Relaxed structures from a DFT study of the reaction C2H2(g) → C2H2* (addition to dangling bonds; one C atom bonds to each site) at two top atoms that surface each other across a trough (bare Si and bare C) on otherwise H-covered 4H-SiC(11-20)

They can include metastable forms and reference structures, such as a clean host or a free molecule. Learned potentials proposed many of the starting structures, and made any amorphous part.

A slab (C40H30Si40), relaxed in r2SCAN+rVV10 with the first 32 atoms held:
110
Lattice="10.6518 0 0 0 10.0684 0 0 0 22.5" pbc="T T F"
H 0.185 2.021 6
H 5.511 2.021 6
H 3.736 4.538 6
H 9.062 4.538 6
H 1.59 7.055 6
H 6.916 7.055 6
H 3.365 9.572 6
H 8.691 9.572 6
H 3.172 2.25 6.335
H 8.498 2.25 6.335
H 1.397 4.767 6.335
H 6.723 4.767 6.335
H 3.929 7.284 6.335
H 9.255 7.284 6.335
H 0.379 9.801 6.335
H 5.704 9.801 6.335
Si 2.663 0 7.217
Si 7.989 0 7.217
C 2.663 1.89 7.217
C 7.989 1.89 7.217
Si 0.888 2.517 7.217
Si 6.213 2.517 7.217
C 0.888 4.407 7.217
C 6.213 4.407 7.217
Si 4.438 5.034 7.217
Si 9.764 5.034 7.217
C 4.438 6.924 7.217
C 9.764 6.924 7.217
Si 0.888 7.551 7.217
Si 6.213 7.551 7.217
C 0.888 9.441 7.217
C 6.213 9.441 7.217
Si 5.318 0.003 8.739
Si 10.644 0.006 8.741
C 0.002 1.896 8.744
C 5.326 1.895 8.745
Si 3.553 2.515 8.74
Si 8.884 2.52 8.741
C 3.548 4.398 8.736
C 8.882 4.402 8.747
Si 1.774 5.04 8.74
Si 7.118 5.037 8.735
C 1.775 6.93 8.743
C 7.102 6.928 8.745
Si 3.541 7.558 8.734
Si 8.875 7.555 8.743
C 3.547 9.437 8.746
C 8.872 9.436 8.746
Si 4.45 5.041 10.238
Si 2.651 0.002 10.277
Si 7.99 0.002 10.283
C 2.663 1.893 10.274
C 7.995 1.895 10.28
Si 0.884 2.527 10.291
Si 6.224 2.514 10.278
C 0.897 4.413 10.267
C 6.217 4.406 10.274
Si 9.772 5.033 10.29
C 4.436 6.929 10.273
C 9.76 6.927 10.28
Si 0.882 7.554 10.283
Si 6.213 7.556 10.279
C 0.88 9.44 10.275
C 6.211 9.439 10.276
Si 10.649 0.013 11.819
C 0.006 1.893 11.828
C 5.328 1.889 11.815
Si 3.552 2.499 11.809
Si 8.897 2.525 11.82
C 3.537 4.386 11.784
C 8.876 4.405 11.839
Si 7.129 5.039 11.797
C 1.774 6.931 11.816
C 7.1 6.922 11.825
Si 3.517 7.569 11.791
Si 8.886 7.552 11.827
C 3.548 9.441 11.819
C 8.875 9.435 11.821
Si 5.318 10.067 11.809
Si 1.745 5.035 11.86
Si 4.521 5.113 13.099
Si 2.646 0.024 13.346
Si 7.99 0.012 13.343
C 2.656 1.892 13.322
C 7.972 1.885 13.325
Si 6.219 2.492 13.344
C 0.906 4.411 13.321
C 6.157 4.369 13.35
C 4.446 6.918 13.322
C 9.791 6.918 13.331
Si 6.222 7.567 13.347
C 0.911 9.423 13.314
C 6.234 9.421 13.319
Si 0.915 2.606 13.365
Si 9.856 5.034 13.375
Si 0.891 7.553 13.359
H 3.173 2.266 14.215
H 8.483 2.254 14.222
H 6.674 4.776 14.226
H 3.912 7.251 14.22
H 9.284 7.28 14.233
H 0.4 9.78 14.218
H 5.719 9.769 14.224
H 5.531 2.029 14.583
H 0.216 2.066 14.574
H 9.098 4.574 14.58
H 1.6 7.132 14.598
H 6.883 7.082 14.593
H 3.346 9.614 14.576
H 8.664 9.613 14.588

A slab (C40H30Si40), relaxed in r2SCAN+rVV10 with the first 32 atoms held:
110
Lattice="10.6518 0 0 0 10.0684 0 0 0 22.5" pbc="T T F"
H 0.185 2.021 6
H 5.511 2.021 6
H 3.736 4.538 6
H 9.062 4.538 6
H 1.59 7.055 6
H 6.916 7.055 6
H 3.365 9.572 6
H 8.691 9.572 6
H 3.172 2.25 6.335
H 8.498 2.25 6.335
H 1.397 4.767 6.335
H 6.723 4.767 6.335
H 3.929 7.284 6.335
H 9.255 7.284 6.335
H 0.379 9.801 6.335
H 5.704 9.801 6.335
Si 2.663 0 7.217
Si 7.989 0 7.217
C 2.663 1.89 7.217
C 7.989 1.89 7.217
Si 0.888 2.517 7.217
Si 6.213 2.517 7.217
C 0.888 4.407 7.217
C 6.213 4.407 7.217
Si 4.438 5.034 7.217
Si 9.764 5.034 7.217
C 4.438 6.924 7.217
C 9.764 6.924 7.217
Si 0.888 7.551 7.217
Si 6.213 7.551 7.217
C 0.888 9.441 7.217
C 6.213 9.441 7.217
Si 5.318 0.004 8.739
Si 10.643 0.004 8.74
C -0.001 1.895 8.745
C 5.326 1.895 8.744
Si 3.554 2.52 8.738
Si 8.881 2.521 8.741
C 3.554 4.401 8.738
C 8.88 4.402 8.747
Si 1.784 5.04 8.734
Si 7.112 5.038 8.739
C 1.776 6.93 8.742
C 7.102 6.929 8.744
Si 3.545 7.557 8.737
Si 8.872 7.555 8.74
C 3.547 9.437 8.745
C 8.872 9.436 8.746
Si 2.656 0.002 10.278
Si 7.986 0.003 10.282
C 2.663 1.894 10.274
C 7.993 1.896 10.28
Si 0.889 2.521 10.283
Si 6.219 2.518 10.28
C 0.89 4.408 10.264
C 6.219 4.405 10.276
Si 4.447 5.038 10.264
Si 9.767 5.037 10.284
C 4.438 6.929 10.273
C 9.761 6.929 10.278
Si 0.883 7.553 10.278
Si 6.211 7.554 10.279
C 0.882 9.44 10.275
C 6.21 9.44 10.276
Si 5.319 0.002 11.811
Si 10.647 -0.001 11.817
C 0.001 1.888 11.824
C 5.324 1.892 11.816
Si 3.553 2.518 11.807
Si 8.885 2.524 11.819
C 3.548 4.398 11.788
C 8.871 4.405 11.827
Si 1.789 5.045 11.809
Si 7.099 5.039 11.817
C 1.779 6.929 11.81
C 7.099 6.925 11.82
Si 3.541 7.561 11.804
Si 8.872 7.556 11.816
C 3.549 9.44 11.816
C 8.874 9.437 11.821
C 0.828 4.361 13.216
Si 2.659 0.014 13.343
Si 7.982 0.014 13.344
C 2.657 1.886 13.323
C 7.968 1.887 13.325
Si 6.213 2.516 13.343
C 6.167 4.382 13.333
Si 4.424 5.06 13.293
C 4.445 6.927 13.324
C 9.783 6.925 13.325
Si 0.89 7.548 13.343
Si 6.206 7.558 13.341
C 0.916 9.415 13.318
C 6.235 9.42 13.317
Si 0.912 2.536 13.358
Si 9.783 5.056 13.361
H 3.171 2.261 14.217
H 8.476 2.256 14.224
H 6.68 4.741 14.234
H 3.935 7.313 14.215
H 9.282 7.301 14.225
H 0.401 9.762 14.224
H 5.72 9.769 14.222
H 5.528 2.038 14.58
H 0.216 2.07 14.594
H 9.1 4.581 14.599
H 1.578 7.067 14.575
H 6.89 7.085 14.581
H 3.35 9.616 14.58
H 8.667 9.618 14.585

A slab (C42H32Si40), relaxed in r2SCAN+rVV10 with the first 32 atoms held:
114
Lattice="10.6518 0 0 0 10.0684 0 0 0 22.5" pbc="T T F"
H 0.185 2.021 6
H 5.511 2.021 6
H 3.736 4.538 6
H 9.062 4.538 6
H 1.59 7.055 6
H 6.916 7.055 6
H 3.365 9.572 6
H 8.691 9.572 6
H 3.172 2.25 6.335
H 8.498 2.25 6.335
H 1.397 4.767 6.335
H 6.723 4.767 6.335
H 3.929 7.284 6.335
H 9.255 7.284 6.335
H 0.379 9.801 6.335
H 5.704 9.801 6.335
Si 2.663 0 7.217
Si 7.989 0 7.217
C 2.663 1.89 7.217
C 7.989 1.89 7.217
Si 0.888 2.517 7.217
Si 6.213 2.517 7.217
C 0.888 4.407 7.217
C 6.213 4.407 7.217
Si 4.438 5.034 7.217
Si 9.764 5.034 7.217
C 4.438 6.924 7.217
C 9.764 6.924 7.217
Si 0.888 7.551 7.217
Si 6.213 7.551 7.217
C 0.888 9.441 7.217
C 6.213 9.441 7.217
Si 5.317 0.003 8.739
Si 10.641 0.003 8.736
C 5.326 1.896 8.744
C 10.648 1.894 8.74
Si 3.555 2.522 8.735
Si 8.879 2.521 8.741
C 3.556 4.402 8.739
Si 1.783 5.039 8.738
Si 7.112 5.037 8.744
C 1.776 6.93 8.744
C 7.103 6.928 8.744
Si 3.547 7.555 8.737
Si 8.872 7.555 8.741
C 3.547 9.436 8.742
C 8.871 9.436 8.746
C 8.881 4.402 8.751
Si 2.655 0.003 10.272
Si 7.983 0.002 10.281
C 2.659 1.894 10.264
C 7.991 1.897 10.279
Si 0.887 2.52 10.272
Si 6.218 2.52 10.281
C 0.883 4.406 10.275
C 6.228 4.406 10.287
Si 4.452 5.037 10.268
Si 9.761 5.038 10.291
C 4.441 6.928 10.267
C 9.761 6.93 10.28
Si 0.883 7.554 10.28
Si 6.213 7.551 10.28
C 0.88 9.441 10.271
C 6.21 9.439 10.274
Si 5.317 0.002 11.808
Si 10.638 0.008 11.804
C 5.321 1.891 11.812
C 10.642 1.898 11.807
Si 3.555 2.522 11.793
Si 8.875 2.527 11.82
C 3.554 4.403 11.777
Si 1.798 5.037 11.791
C 1.78 6.927 11.817
C 7.103 6.924 11.822
Si 3.55 7.558 11.8
Si 8.872 7.553 11.819
C 3.549 9.436 11.803
C 8.871 9.438 11.82
C 8.887 4.407 11.857
Si 7.091 5.036 11.85
Si 2.656 0.009 13.321
Si 7.976 0.02 13.343
C 2.65 1.87 13.293
C 7.958 1.894 13.325
Si 0.908 2.513 13.317
Si 6.195 2.52 13.348
Si 4.349 5.058 13.341
C 4.458 6.933 13.305
C 9.792 6.918 13.327
Si 0.884 7.579 13.336
Si 6.204 7.563 13.337
C 0.906 9.436 13.297
C 6.234 9.424 13.313
C 0.97 4.402 13.361
C 6.117 4.386 13.357
Si 9.83 5.046 13.37
H 3.152 2.237 14.193
H 8.466 2.265 14.223
H 3.937 7.316 14.191
H 9.286 7.284 14.228
H 0.401 9.78 14.209
H 5.716 9.771 14.217
H 6.633 4.734 14.263
H 5.513 2.017 14.578
H 0.214 2.085 14.568
C 1.793 4.629 14.607
H 9.185 4.573 14.632
H 6.892 7.096 14.579
H 1.56 7.173 14.594
H 3.333 9.613 14.567
H 8.665 9.625 14.583
C 3.139 4.725 14.73
H 1.209 4.64 15.531
H 3.498 4.839 15.754
